Relaxed crystal structures

SrAgTeF (P4/nmm), relaxed in HSE06:
{"group": "P4/nmm", "origin": 2, "cell": {"a": 4.346, "c": 9.707}, "sites": [["Sr", "2c", 0.25, 0.25, 0.3651], ["Ag", "2a", 0.75, 0.25, 0], ["Te", "2c", 0.25, 0.25, 0.8027], ["F", "2b", 0.75, 0.25, 0.5]]}

KRaTeF (P4/nmm), relaxed in HSE06:
{"group": "P4/nmm", "origin": 2, "cell": {"a": 4.911, "c": 10.882}, "sites": [["Ra", "2c", 0.25, 0.25, 0.3806], ["K", "2a", 0.75, 0.25, 0], ["Te", "2c", 0.25, 0.25, 0.7823], ["F", "2b", 0.75, 0.25, 0.5]]}
